Relaxed point defects in Sc2In4O9 (P-3c1)

Each is one defect in a periodic cell, named by the atoms that it adds and removes. Nearby atoms may have rearranged, and its site needn't be the most stable one. Unless it was free, the lattice is the bulk crystal's, which may come from another functional.

O in place of one In atom (In31O73Sc16, charge +1, atomic moments summing to 1.7 μB), loosely relaxed in r2SCAN:
120
Lattice="10.8826 0 0 5.4413 9.4246 0 0 0 14.5235" pbc="T T T"
In 5.492 3.16 0.305
In 13.588 7.833 0.334
In 8.148 7.876 0.333
O 11.184 3.037 0.886
O 3.504 0.229 1.238
O 8.989 0.158 1.236
O 6.536 1.536 1.221
O 3.559 2.986 1.245
O 8.65 2.966 1.223
O 11.762 4.187 1.237
O 6.293 4.916 1.228
O 3.793 6.227 1.235
O 9.295 6.233 1.226
O 11.647 7.6 1.24
O 6.216 7.764 1.227
O 11.87 1.879 1.27
Sc 8.134 4.782 2.13
Sc 10.881 9.416 2.077
Sc 16.239 9.405 2.136
Sc 2.867 4.665 2.183
In 8.117 1.541 2.831
In 5.457 6.311 2.758
In 2.824 1.581 2.852
In 10.82 6.364 2.861
O 1.555 0.06 3.57
O 4.746 1.387 3.624
O 10.078 1.393 3.613
O 7.387 3.367 3.644
O 4.326 4.726 3.645
O 9.768 4.701 3.585
O 12.776 6.032 3.565
O 7.383 6.115 3.631
O 10.03 8.132 3.61
O 15.519 8.08 3.606
O 12.443 9.358 3.595
O 1.979 3.322 3.677
In 10.897 3.148 4.512
In 5.477 3.165 4.542
In 13.594 7.818 4.495
In 8.12 7.905 4.516
Sc 5.448 0.017 5.182
Sc 10.859 0.039 5.185
Sc 2.715 4.698 5.219
Sc 8.177 4.732 5.188
O 6.241 1.71 6.042
O 11.673 1.715 6.037
O 3.817 3.185 6.045
O 9.25 3.195 6.034
O 6.313 4.565 6.044
O 11.732 4.56 6.037
O 8.961 6.445 6.016
O 14.391 6.423 6.006
O 6.507 7.925 6.014
O 11.958 7.883 6.007
O 9.01 9.286 6.021
O 14.437 9.271 6.013
In 8.165 1.589 6.943
In 5.445 6.304 6.921
In 10.882 6.301 6.946
In 2.724 1.583 6.951
In 5.445 3.158 7.643
In 10.883 3.157 7.628
In 8.17 7.868 7.617
In 13.607 7.877 7.61
O 7.088 6.249 8.448
O 4.671 7.742 8.442
O 1.877 0.183 8.47
O 7.303 0.183 8.473
O 4.368 1.538 8.483
O 9.805 1.535 8.456
O 1.944 3.03 8.46
O 7.385 3.022 8.48
O 4.575 4.911 8.451
O 10.027 4.905 8.463
O 12.528 6.263 8.465
O 10.106 7.742 8.477
Sc 0.012 0.022 9.367
Sc 5.448 0.012 9.37
Sc 8.17 4.723 9.372
Sc 13.592 4.73 9.37
In 5.44 6.3 10.006
In 10.882 6.263 10.048
In 2.705 1.605 10.054
In 8.204 1.591 10.05
O 3.573 3.371 10.836
O 14.736 9.382 10.842
O 3.862 0.033 10.906
O 6.262 1.365 10.896
O 11.66 1.379 10.875
O 8.978 3.371 10.888
O 6.578 4.732 10.866
O 12.029 4.701 10.891
O 8.931 6.126 10.864
O 14.396 6.105 10.88
O 11.66 8.043 10.913
O 6.247 8.056 10.873
In 5.471 3.15 11.734
In 8.161 7.884 11.753
In 13.597 7.853 11.754
In 10.893 3.14 11.962
Sc 5.457 0.015 12.406
Sc 2.747 4.713 12.393
Sc 8.159 4.726 12.397
Sc 16.319 9.419 12.394
O 10.053 1.594 13.19
O 12.685 3.152 13.164
O 9.973 4.641 13.224
O 4.714 1.707 13.315
O 7.099 3.174 13.295
O 4.619 4.544 13.303
O 7.383 6.447 13.321
O 15.217 7.877 13.304
O 9.78 7.958 13.334
O 12.732 9.221 13.337
O 12.789 6.361 13.38
O 7.288 9.292 13.36
In 2.767 1.621 14.109
In 8.238 1.558 14.109
In 10.81 6.282 14.097
In 5.439 6.295 14.159

O in place of one In atom (In31O73Sc16, charge -1), loosely relaxed in r2SCAN:
120
Lattice="10.8826 0 0 5.4413 9.4246 0 0 0 14.5235" pbc="T T T"
In 5.449 3.129 0.321
In 8.16 7.928 0.319
In 13.606 7.871 0.332
O 3.714 0.172 1.181
O 9.022 0.22 1.228
O 1.249 1.297 1.245
O 6.651 1.604 1.235
O 3.531 3.037 1.23
O 6.299 4.873 1.232
O 3.757 6.222 1.221
O 11.687 7.633 1.243
O 6.224 7.697 1.221
O 9.287 3.281 1.263
O 11.43 4.708 1.308
O 9.212 6.327 1.264
O 10.775 3.341 1.363
Sc 0.046 0.029 2.079
Sc 5.506 0.004 2.077
Sc 2.705 4.664 2.114
Sc 8.137 4.833 2.148
In 2.751 1.52 2.739
In 8.188 1.558 2.815
In 5.41 6.298 2.752
In 10.83 6.335 2.833
O 4.694 1.381 3.599
O 10.1 1.372 3.639
O 1.954 3.323 3.625
O 7.397 3.352 3.605
O 4.28 4.71 3.605
O 12.787 6.058 3.604
O 10.075 8.11 3.636
O 15.527 8.051 3.642
O 12.479 9.403 3.631
O 9.718 4.765 3.692
O 7.34 6.094 3.662
O 7.03 9.414 3.684
In 5.45 3.153 4.479
In 10.891 3.153 4.456
In 13.606 7.828 4.5
In 8.154 7.86 4.531
Sc 0.002 0.003 5.162
Sc 5.443 0.014 5.16
Sc 2.714 4.69 5.164
Sc 8.17 4.712 5.193
O 6.237 1.712 6.022
O 11.672 1.71 6.031
O 3.804 3.168 6.023
O 9.24 3.169 6.026
O 6.283 4.543 6.017
O 11.732 4.55 6.022
O 8.949 6.421 6.049
O 14.378 6.397 6.026
O 11.956 7.891 6.023
O 14.449 9.252 6.035
O 6.519 7.903 6.063
O 9.034 9.258 6.055
In 2.721 1.565 6.929
In 8.159 1.566 6.93
In 5.434 6.285 6.912
In 10.886 6.29 6.934
In 5.434 3.142 7.603
In 10.884 3.139 7.593
In 8.164 7.848 7.632
In 13.604 7.861 7.608
O 1.942 3.019 8.449
O 4.572 4.892 8.443
O 10.024 4.882 8.449
O 7.076 6.219 8.445
O 4.664 7.728 8.447
O 1.876 0.175 8.476
O 7.3 0.171 8.478
O 4.366 1.53 8.478
O 9.803 1.524 8.452
O 7.371 3.004 8.461
O 12.517 6.255 8.465
O 10.104 7.73 8.485
Sc 0.006 0.006 9.359
Sc 5.441 0.006 9.384
Sc 8.166 4.697 9.359
Sc 13.591 4.718 9.359
In 2.702 1.603 10.048
In 8.196 1.575 10.043
In 5.437 6.28 10.005
In 10.871 6.258 10.047
O 3.573 3.375 10.82
O 8.898 6.123 10.811
O 6.249 8.045 10.849
O 14.734 9.363 10.829
O 3.867 0.036 10.896
O 6.261 1.359 10.909
O 11.65 1.384 10.861
O 8.974 3.355 10.866
O 6.564 4.695 10.857
O 12.028 4.696 10.861
O 14.385 6.112 10.861
O 11.649 8.047 10.909
In 8.174 7.872 11.749
In 5.453 3.127 11.765
In 13.579 7.857 11.771
In 10.89 3.152 11.952
Sc 2.744 4.728 12.395
Sc 8.146 4.738 12.388
Sc 5.447 9.406 12.387
Sc 5.432 0.013 12.455
O 10.046 1.588 13.149
O 12.667 3.2 13.147
O 9.961 4.684 13.126
O 4.639 1.712 13.323
O 7.12 3.183 13.34
O 4.624 4.551 13.293
O 7.373 6.438 13.3
O 12.796 6.397 13.349
O 9.813 7.895 13.302
O 15.231 7.878 13.306
O 7.325 9.261 13.271
O 12.743 9.27 13.336
In 2.614 1.643 14.188
In 8.287 1.605 14.159
In 10.822 6.21 14.166
In 5.453 6.284 14.18

O in place of one In atom (In31O73Sc16, charge -3), loosely relaxed in r2SCAN:
120
Lattice="10.8826 0 0 5.4413 9.4246 0 0 0 14.5235" pbc="T T T"
In 5.452 3.096 0.338
In 13.577 7.821 0.315
In 8.159 7.863 0.328
O 12.264 4.97 0.568
O 3.632 0.119 1.209
O 8.997 0.112 1.232
O 6.472 1.454 1.205
O 6.293 4.855 1.221
O 9.259 6.229 1.195
O 3.815 6.251 1.239
O 6.244 7.702 1.229
O 11.651 7.662 1.225
O 1.183 1.357 1.264
O 3.549 2.974 1.261
O 8.752 2.972 1.266
O 11.521 4.451 1.756
Sc 10.889 0.034 2.066
Sc 8.203 4.646 2.066
Sc 2.689 4.655 2.107
Sc 10.885 9.383 2.093
In 2.717 1.514 2.749
In 8.137 1.564 2.744
In 5.444 6.269 2.751
In 10.853 6.272 2.788
O 4.643 1.334 3.653
O 10.071 1.345 3.653
O 7.339 3.317 3.686
O 4.302 4.718 3.658
O 9.702 4.712 3.699
O 7.357 6.063 3.651
O 12.801 6.072 3.657
O 4.662 8.028 3.664
O 10.08 8.03 3.664
O 7.02 9.393 3.689
O 12.462 9.409 3.65
O 2.01 3.261 3.756
In 10.893 3.126 4.444
In 5.408 3.125 4.501
In 8.145 7.824 4.517
In 13.61 7.838 4.49
Sc 16.317 9.414 5.146
Sc 2.713 4.696 5.163
Sc 8.138 4.685 5.154
Sc 10.874 9.413 5.158
O 9.235 3.161 6.038
O 11.721 4.541 6.039
O 11.951 7.885 6.046
O 14.442 9.247 6.046
O 6.205 1.683 6.059
O 11.655 1.688 6.05
O 3.798 3.172 6.074
O 6.276 4.528 6.058
O 8.927 6.398 6.064
O 14.371 6.408 6.053
O 6.511 7.89 6.068
O 9.017 9.241 6.061
In 2.708 1.558 6.931
In 8.145 1.564 6.918
In 5.427 6.276 6.91
In 10.869 6.28 6.923
In 5.42 3.137 7.621
In 10.867 3.134 7.588
In 8.151 7.842 7.62
In 13.593 7.858 7.605
O 9.785 1.519 8.45
O 4.562 4.895 8.448
O 1.873 0.166 8.479
O 7.286 0.168 8.481
O 4.344 1.528 8.489
O 1.919 3.013 8.46
O 7.361 3 8.469
O 10.013 4.878 8.459
O 7.065 6.221 8.458
O 12.501 6.255 8.469
O 4.652 7.721 8.451
O 10.087 7.723 8.483
Sc 10.882 0.003 9.349
Sc 5.419 0.003 9.383
Sc 8.155 4.698 9.36
Sc 13.58 4.718 9.358
In 8.18 1.572 10.04
In 5.423 6.274 10.008
In 10.861 6.26 10.047
In 2.682 1.613 10.075
O 11.618 1.366 10.828
O 3.586 3.393 10.781
O 8.887 6.122 10.815
O 14.374 6.102 10.845
O 6.243 8.038 10.841
O 14.725 9.36 10.803
O 3.848 0.034 10.892
O 6.238 1.362 10.889
O 8.96 3.352 10.851
O 6.553 4.692 10.85
O 12.007 4.69 10.854
O 11.634 8.059 10.883
In 13.579 7.874 11.744
In 5.425 3.126 11.775
In 8.159 7.873 11.758
In 10.867 3.128 11.943
Sc 8.126 4.709 12.395
Sc 13.597 4.722 12.408
Sc 5.439 9.397 12.393
Sc 5.444 0.027 12.462
O 1.844 3.049 12.954
O 10.01 1.569 13.116
O 9.951 4.669 13.108
O 12.794 6.48 13.2
O 4.609 1.694 13.309
O 7.065 3.159 13.285
O 4.586 4.544 13.297
O 7.357 6.415 13.291
O 9.802 7.901 13.283
O 15.245 7.862 13.284
O 7.304 9.238 13.286
O 12.755 9.295 13.309
In 10.834 6.229 14.11
In 2.591 1.629 14.226
In 8.282 1.624 14.224
In 5.435 6.269 14.206

O in place of one In atom (In31O73Sc16, charge -5), loosely relaxed in r2SCAN:
120
Lattice="10.8826 0 0 5.4413 9.4246 0 0 0 14.5235" pbc="T T T"
In 5.428 3.105 0.313
In 13.579 7.796 0.345
In 10.86 3.132 0.38
In 8.145 7.843 0.356
O 8.884 2.982 1.123
O 6.246 4.853 1.144
O 3.834 6.202 1.102
O 8.991 0.129 1.161
O 3.562 0.16 1.207
O 1.069 1.507 1.176
O 6.493 1.486 1.182
O 3.508 2.977 1.156
O 11.715 4.861 1.232
O 9.219 6.254 1.19
O 6.202 7.71 1.159
O 11.651 7.728 1.183
Sc 2.745 4.688 2.129
Sc 8.132 4.731 2.057
Sc 10.867 9.361 2.119
Sc 16.277 9.418 2.118
In 5.409 6.272 2.733
In 2.671 1.616 2.803
In 8.179 1.61 2.775
In 10.932 6.076 3.067
O 13.053 6.258 3.334
O 9.522 4.593 3.422
O 10.051 1.239 3.545
O 7.013 0.014 3.615
O 4.633 1.35 3.615
O 7.273 3.314 3.595
O 2.042 3.411 3.575
O 4.328 4.727 3.613
O 7.329 6.094 3.575
O 4.685 8.034 3.603
O 10.091 8.015 3.627
O 7.042 9.408 3.591
In 5.378 3.164 4.507
In 8.134 7.816 4.491
In 13.64 7.885 4.489
Sc 10.89 0.202 5.092
Sc 8.356 4.604 5.063
O 11.387 5.418 5.052
Sc 10.872 9.423 5.148
Sc 13.272 4.693 5.172
O 6.334 4.519 6.023
O 8.903 6.397 6.045
O 14.36 6.448 6.008
O 6.495 7.924 6.012
O 9.027 9.234 6.048
O 14.487 9.302 6.041
O 6.216 1.685 6.052
O 3.793 3.134 6.053
O 11.999 8.03 6.102
O 11.746 1.621 6.166
O 9.183 3.201 6.208
In 5.431 6.265 6.788
In 8.144 1.582 6.935
In 10.974 6.251 6.879
In 2.747 1.533 6.99
O 12.463 4.566 7.111
In 10.919 3.114 7.455
In 8.149 7.779 7.547
In 5.422 3.152 7.559
In 13.654 7.887 7.57
O 4.519 4.883 8.419
O 4.703 7.739 8.448
O 7.318 0.183 8.502
O 4.412 1.501 8.512
O 9.809 1.529 8.522
O 7.309 2.992 8.543
O 10.023 4.876 8.486
O 7.049 6.18 8.455
O 10.074 7.708 8.47
O 1.929 0.023 8.57
O 1.855 2.727 8.677
O 12.553 6.523 8.702
Sc 13.414 4.655 9.033
Sc 0.037 0.004 9.342
Sc 8.166 4.689 9.311
Sc 10.899 9.375 9.344
In 5.387 6.239 9.949
In 8.165 1.549 10.024
In 10.857 6.278 10.015
In 2.745 1.505 10.098
O 11.994 4.664 10.818
O 6.234 1.331 10.908
O 3.522 3.319 10.851
O 8.95 3.321 10.895
O 6.574 4.703 10.871
O 3.502 6.058 10.869
O 8.932 6.057 10.881
O 6.198 7.992 10.904
O 11.626 8.045 10.937
O 9.308 9.366 10.913
O 14.73 9.391 10.886
O 0.786 1.294 10.955
In 5.431 3.121 11.713
In 10.888 3.11 11.749
In 13.581 7.805 11.723
In 8.131 7.813 11.76
Sc 2.716 4.689 12.298
Sc 8.159 4.679 12.399
Sc 10.87 9.382 12.433
Sc 16.296 9.384 12.417
O 4.574 4.505 13.236
O 4.623 1.668 13.266
O 10.082 1.673 13.287
O 7.071 3.138 13.254
O 12.513 3.165 13.271
O 10.019 4.53 13.289
O 7.364 6.372 13.278
O 12.775 6.365 13.264
O 9.783 7.856 13.298
O 15.216 7.857 13.267
O 7.295 9.229 13.288
O 12.745 9.222 13.274
In 5.423 6.245 14.143
In 8.144 1.527 14.181
In 2.699 1.556 14.193
In 10.87 6.26 14.272

O in place of one In atom (In31O73Sc16, charge +2, atomic moments summing to 0.8 μB), loosely relaxed in r2SCAN:
120
Lattice="10.8826 0 0 5.4413 9.4246 0 0 0 14.5235" pbc="T T T"
In 5.474 3.165 0.324
In 13.589 7.814 0.35
In 8.156 7.867 0.347
O 11.163 3.061 0.813
O 3.496 0.233 1.236
O 8.996 0.166 1.211
O 6.54 1.548 1.236
O 3.531 2.988 1.238
O 8.728 2.969 1.212
O 11.703 4.227 1.235
O 6.301 4.908 1.232
O 3.796 6.217 1.237
O 9.294 6.227 1.223
O 11.645 7.594 1.239
O 6.217 7.759 1.227
O 11.816 1.915 1.257
Sc 8.138 4.787 2.141
Sc 10.876 9.412 2.08
Sc 2.841 4.666 2.189
Sc 16.238 9.393 2.152
In 8.117 1.54 2.842
In 5.452 6.302 2.764
In 2.825 1.583 2.857
In 10.819 6.365 2.866
O 1.552 0.063 3.568
O 4.75 1.391 3.616
O 10.075 1.389 3.615
O 7.391 3.369 3.632
O 4.318 4.72 3.64
O 9.766 4.707 3.59
O 12.775 6.033 3.57
O 7.381 6.116 3.632
O 10.025 8.135 3.608
O 15.516 8.078 3.608
O 12.443 9.352 3.591
O 1.977 3.32 3.678
In 10.896 3.149 4.508
In 5.48 3.168 4.536
In 13.592 7.817 4.501
In 8.117 7.907 4.517
Sc 5.445 0.018 5.18
Sc 10.858 0.042 5.191
Sc 2.718 4.698 5.221
Sc 8.18 4.734 5.19
O 6.244 1.71 6.04
O 11.671 1.717 6.043
O 3.82 3.187 6.046
O 9.253 3.195 6.034
O 6.312 4.569 6.039
O 11.734 4.561 6.036
O 8.96 6.449 6.017
O 14.395 6.427 6.016
O 6.505 7.931 6.026
O 11.958 7.89 6.012
O 9.006 9.291 6.02
O 14.438 9.271 6.019
In 2.726 1.591 6.947
In 8.168 1.592 6.934
In 5.448 6.308 6.925
In 10.883 6.302 6.938
In 5.446 3.16 7.63
In 10.884 3.164 7.62
In 8.175 7.872 7.61
In 13.605 7.879 7.606
O 1.88 0.187 8.476
O 7.317 0.187 8.489
O 4.371 1.542 8.486
O 9.807 1.539 8.47
O 1.942 3.031 8.47
O 7.386 3.034 8.471
O 4.583 4.918 8.451
O 10.028 4.907 8.463
O 7.085 6.261 8.455
O 12.532 6.265 8.463
O 10.108 7.748 8.477
O 4.657 7.762 8.487
Sc 0.034 0.043 9.35
Sc 5.449 0.016 9.367
Sc 8.172 4.735 9.362
Sc 13.603 4.735 9.358
In 2.72 1.609 10.049
In 8.177 1.614 10.021
In 5.445 6.287 10.009
In 10.891 6.277 10.028
O 3.575 3.378 10.841
O 3.863 0.031 10.91
O 9.299 0.024 10.937
O 6.262 1.367 10.904
O 11.669 1.366 10.893
O 8.981 3.362 10.883
O 6.589 4.729 10.875
O 12.046 4.724 10.879
O 8.949 6.109 10.866
O 14.404 6.111 10.893
O 6.264 8.052 10.872
O 11.668 8.051 10.912
In 5.473 3.151 11.742
In 8.198 7.86 11.749
In 13.584 7.835 11.783
In 10.914 3.173 11.865
Sc 5.449 0.009 12.407
Sc 2.747 4.698 12.397
Sc 8.167 4.722 12.404
Sc 5.518 9.313 12.372
O 9.948 1.564 13.072
O 12.652 3.12 13.143
O 9.994 4.601 13.209
O 4.723 1.707 13.322
O 7.102 3.177 13.311
O 4.614 4.536 13.312
O 7.384 6.45 13.316
O 9.783 7.942 13.336
O 15.232 7.87 13.304
O 12.722 9.199 13.346
O 12.794 6.349 13.383
O 7.294 9.298 13.375
In 2.78 1.628 14.116
In 10.811 6.252 14.102
In 8.139 1.535 14.154
In 5.445 6.282 14.173

O in place of one In atom (In31O73Sc16, charge -2, atomic moments summing to 0.9 μB), loosely relaxed in r2SCAN:
120
Lattice="10.8826 0 0 5.4413 9.4246 0 0 0 14.5235" pbc="T T T"
In 5.463 3.094 0.323
In 13.593 7.842 0.319
In 8.157 7.861 0.332
O 12.223 4.808 0.53
O 3.635 0.109 1.215
O 9.01 0.123 1.228
O 6.473 1.45 1.204
O 6.288 4.861 1.219
O 3.797 6.233 1.242
O 9.295 6.212 1.197
O 11.664 7.599 1.226
O 6.236 7.705 1.224
O 1.2 1.383 1.283
O 3.566 2.976 1.269
O 8.755 2.961 1.27
O 11.579 4.382 1.673
Sc 10.897 0.043 2.073
Sc 8.193 4.64 2.058
Sc 10.894 9.381 2.086
Sc 2.792 4.633 2.155
In 2.73 1.495 2.767
In 8.137 1.552 2.752
In 5.465 6.284 2.756
In 10.819 6.311 2.825
O 4.66 1.338 3.645
O 12.77 6.036 3.618
O 7.379 6.064 3.641
O 12.46 9.386 3.635
O 10.075 1.344 3.653
O 2.013 3.263 3.744
O 7.353 3.322 3.678
O 4.312 4.721 3.661
O 9.741 4.7 3.666
O 4.648 8.022 3.658
O 10.063 8.057 3.662
O 7.011 9.388 3.69
In 5.427 3.122 4.504
In 10.898 3.11 4.471
In 8.135 7.829 4.527
In 13.599 7.816 4.482
Sc 2.706 4.679 5.184
Sc 8.145 4.687 5.15
Sc 10.875 9.416 5.163
Sc 16.303 9.404 5.152
O 9.235 3.164 6.039
O 11.723 4.535 6.045
O 14.365 6.4 6.039
O 11.947 7.87 6.028
O 14.431 9.24 6.042
O 6.211 1.681 6.054
O 11.65 1.68 6.055
O 3.803 3.166 6.065
O 6.282 4.529 6.051
O 8.932 6.398 6.052
O 6.507 7.883 6.066
O 9.016 9.241 6.059
In 2.706 1.552 6.926
In 8.146 1.562 6.921
In 5.422 6.271 6.91
In 10.866 6.275 6.927
In 5.424 3.136 7.618
In 10.864 3.132 7.598
In 8.146 7.839 7.621
In 13.587 7.858 7.601
O 4.65 7.725 8.447
O 1.863 0.166 8.474
O 7.285 0.168 8.479
O 4.344 1.528 8.483
O 9.783 1.521 8.457
O 1.925 3.014 8.453
O 7.363 3.002 8.467
O 4.557 4.889 8.451
O 10.012 4.88 8.46
O 7.059 6.222 8.455
O 12.5 6.252 8.464
O 10.086 7.722 8.478
Sc 5.422 0 9.376
Sc 10.875 0.006 9.358
Sc 8.151 4.702 9.36
Sc 13.572 4.719 9.354
In 2.687 1.599 10.048
In 8.174 1.581 10.045
In 5.421 6.284 10.005
In 10.857 6.262 10.047
O 3.548 3.379 10.818
O 6.544 4.703 10.849
O 8.886 6.13 10.817
O 14.372 6.112 10.843
O 6.233 8.047 10.844
O 14.722 9.373 10.813
O 3.849 0.031 10.883
O 6.229 1.371 10.882
O 11.641 1.381 10.855
O 8.952 3.361 10.857
O 12.009 4.699 10.86
O 11.635 8.058 10.889
In 8.149 7.884 11.748
In 13.575 7.879 11.75
In 5.425 3.138 11.762
In 10.866 3.147 11.949
Sc 5.441 0.049 12.445
Sc 8.12 4.718 12.384
Sc 13.617 4.742 12.381
Sc 5.431 9.404 12.392
O 10.019 1.586 13.119
O 12.663 3.168 13.116
O 9.946 4.686 13.114
O 12.794 6.463 13.241
O 4.594 1.71 13.3
O 7.064 3.167 13.283
O 4.589 4.551 13.292
O 7.366 6.427 13.3
O 9.785 7.936 13.279
O 15.238 7.865 13.289
O 7.296 9.251 13.29
O 12.746 9.287 13.315
In 10.813 6.278 14.066
In 2.594 1.625 14.226
In 8.283 1.63 14.215
In 5.437 6.271 14.196

O in place of one In atom (In31O73Sc16, charge -4, atomic moments summing to 0.9 μB), loosely relaxed in r2SCAN:
120
Lattice="10.8826 0 0 5.4413 9.4246 0 0 0 14.5235" pbc="T T T"
In 5.441 3.112 0.311
In 8.15 7.843 0.349
In 13.587 7.81 0.331
In 10.87 3.131 0.371
O 8.902 2.993 1.144
O 3.819 6.216 1.144
O 8.997 0.135 1.161
O 3.577 0.157 1.207
O 1.079 1.505 1.171
O 6.505 1.494 1.192
O 3.519 2.98 1.153
O 6.272 4.857 1.156
O 11.741 4.867 1.204
O 9.232 6.251 1.186
O 6.213 7.706 1.168
O 11.666 7.704 1.213
Sc 2.752 4.671 2.116
Sc 8.149 4.728 2.079
Sc 10.881 9.379 2.115
Sc 16.286 9.421 2.115
In 5.433 6.269 2.74
In 2.688 1.595 2.789
In 8.191 1.595 2.778
In 10.925 6.15 2.927
O 10.061 1.236 3.547
O 9.607 4.667 3.46
O 12.952 6.161 3.484
O 4.655 1.349 3.612
O 7.329 3.326 3.602
O 2.053 3.386 3.56
O 4.334 4.72 3.605
O 7.351 6.086 3.586
O 4.681 8.023 3.597
O 10.097 8.01 3.636
O 7.045 9.403 3.592
O 12.464 9.419 3.617
In 5.417 3.167 4.5
In 8.129 7.821 4.499
In 13.656 7.87 4.487
Sc 10.887 0.2 5.095
Sc 8.389 4.613 5.093
Sc 13.328 4.631 5.13
Sc 10.875 9.415 5.147
O 11.205 5.091 5.188
O 3.799 3.151 6.029
O 6.346 4.518 6.023
O 14.364 6.425 6.001
O 6.492 7.928 6.015
O 9.032 9.236 6.047
O 14.472 9.283 6.038
O 6.204 1.675 6.051
O 8.901 6.417 6.063
O 11.979 7.951 6.067
O 11.748 1.625 6.156
O 9.153 3.168 6.205
In 5.434 6.264 6.788
In 8.127 1.558 6.944
In 10.916 6.283 6.929
In 2.752 1.546 6.969
O 12.408 4.585 6.979
In 10.895 3.109 7.429
In 5.424 3.161 7.559
In 8.124 7.808 7.565
In 13.647 7.863 7.563
O 4.514 4.887 8.42
O 4.694 7.736 8.447
O 7.31 0.163 8.494
O 4.4 1.515 8.501
O 9.802 1.529 8.518
O 7.303 2.989 8.547
O 10.024 4.871 8.485
O 7.048 6.187 8.455
O 10.053 7.721 8.487
O 1.912 0.069 8.559
O 1.874 2.808 8.63
O 12.527 6.491 8.676
Sc 13.439 4.686 9.1
Sc 0.02 0.005 9.34
Sc 8.161 4.687 9.315
Sc 10.888 9.391 9.351
In 8.161 1.553 10.026
In 5.393 6.248 9.954
In 10.847 6.282 10.032
In 2.732 1.531 10.074
O 3.515 3.337 10.847
O 11.995 4.678 10.833
O 14.37 6.058 10.848
O 0.784 1.313 10.938
O 6.231 1.339 10.903
O 8.945 3.328 10.894
O 6.568 4.709 10.873
O 8.925 6.064 10.882
O 6.199 8.005 10.896
O 11.628 8.051 10.931
O 9.299 9.389 10.91
O 14.727 9.397 10.888
In 5.429 3.128 11.714
In 10.882 3.116 11.748
In 13.582 7.813 11.721
In 8.131 7.827 11.755
Sc 2.716 4.693 12.316
Sc 8.153 4.688 12.4
Sc 10.87 9.396 12.427
Sc 16.3 9.391 12.412
O 4.576 4.52 13.247
O 4.63 1.681 13.269
O 10.086 1.678 13.287
O 7.073 3.143 13.26
O 12.516 3.17 13.271
O 10.019 4.53 13.286
O 7.366 6.384 13.282
O 12.786 6.378 13.265
O 9.789 7.867 13.298
O 15.221 7.856 13.266
O 7.297 9.234 13.287
O 12.741 9.228 13.282
In 8.153 1.536 14.181
In 2.705 1.558 14.184
In 5.427 6.254 14.158
In 10.872 6.262 14.237

Sc in place of one O atom (In32O71Sc17, charge +1), loosely relaxed in r2SCAN:
120
Lattice="10.8826 0 0 5.4413 9.4246 0 0 0 14.5235" pbc="T T T"
In 5.423 3.126 0.34
In 10.872 3.155 0.287
In 13.614 7.84 0.328
O 1.004 1.496 1.05
O 9.071 9.325 1.12
O 9 0.159 1.21
O 6.552 1.55 1.201
O 8.967 2.98 1.208
O 6.296 4.899 1.167
O 11.749 4.887 1.195
O 3.858 6.263 1.228
O 9.14 6.354 1.233
O 11.686 7.703 1.185
O 3.51 2.915 1.259
O 6.47 7.817 1.337
Sc 10.837 0.079 2.018
Sc 5.485 0.038 2.064
Sc 2.76 4.635 2.093
Sc 8.161 4.66 2.06
Sc 8.272 7.853 2.545
In 8.177 1.573 2.773
In 5.432 6.259 2.779
In 11.003 6.256 2.763
In 2.545 1.449 3.024
O 7.416 6.046 3.494
O 10.115 8.033 3.522
O 4.704 1.34 3.603
O 10.152 1.364 3.616
O 7.386 3.345 3.608
O 12.791 3.445 3.621
O 4.318 4.688 3.616
O 9.76 4.749 3.592
O 12.913 6.11 3.595
O 12.502 9.41 3.61
O 4.779 8.101 3.652
In 5.448 3.122 4.477
In 10.878 3.18 4.489
In 13.644 7.868 4.48
Sc 8.157 4.777 5.118
In 7.91 8.069 5.054
Sc 10.876 9.419 5.137
Sc 10.783 0.043 5.247
Sc 13.605 4.734 5.16
O 6.217 1.708 6.019
O 11.7 1.713 6.028
O 3.796 3.192 6.03
O 9.233 3.21 6
O 6.292 4.602 6.015
O 11.722 4.58 6.03
O 14.398 6.449 6.029
O 11.943 7.875 6.013
O 14.406 9.287 6.036
O 8.831 6.429 6.195
O 9.16 9.291 6.318
O 6.335 8.095 6.487
In 8.137 1.618 6.91
In 10.84 6.301 6.932
In 2.733 1.612 6.997
In 5.399 6.281 7.004
In 5.436 3.163 7.579
In 10.875 3.169 7.586
In 13.557 7.855 7.603
In 8.161 7.862 7.895
O 9.79 1.544 8.438
O 7.3 0.197 8.452
O 4.37 1.611 8.542
O 1.913 3.041 8.486
O 7.365 3.011 8.457
O 4.566 4.875 8.487
O 10.021 4.884 8.481
O 12.505 6.231 8.468
O 1.884 0.226 8.59
O 7.039 6.231 8.57
O 4.544 7.697 8.574
O 10.127 7.716 8.556
Sc 5.455 0.051 9.345
Sc 8.159 4.684 9.345
Sc 16.279 9.422 9.324
Sc 13.588 4.727 9.365
In 8.162 1.569 10.014
In 10.906 6.288 10.047
In 2.7 1.616 10.08
In 5.404 6.255 10.078
O 8.944 6.055 10.842
O 6.199 8.069 10.843
O 3.887 0.028 10.852
O 9.298 0.011 10.889
O 6.248 1.366 10.903
O 11.629 1.39 10.863
O 8.937 3.344 10.879
O 3.506 3.364 10.907
O 6.564 4.675 10.883
O 12.014 4.714 10.903
O 14.374 6.071 10.924
O 11.708 8.076 10.864
In 8.158 7.863 11.515
In 10.865 3.152 11.743
In 5.427 3.119 11.766
In 13.616 7.861 11.756
Sc 10.873 0.034 12.379
Sc 8.144 4.686 12.379
Sc 13.588 4.695 12.422
Sc 10.901 9.418 12.389
O 7.266 6.406 13.15
O 9.845 7.78 13.106
O 7.36 9.314 13.132
O 4.648 1.661 13.321
O 10.053 1.716 13.25
O 7.068 3.188 13.302
O 12.513 3.175 13.29
O 4.556 4.501 13.32
O 9.998 4.573 13.314
O 12.856 6.414 13.308
O 15.292 7.911 13.336
O 12.752 9.241 13.302
In 2.718 1.569 14.238
In 8.15 1.571 14.156
In 5.405 6.237 14.164
In 10.924 6.285 14.171
In 8.165 7.828 14.407
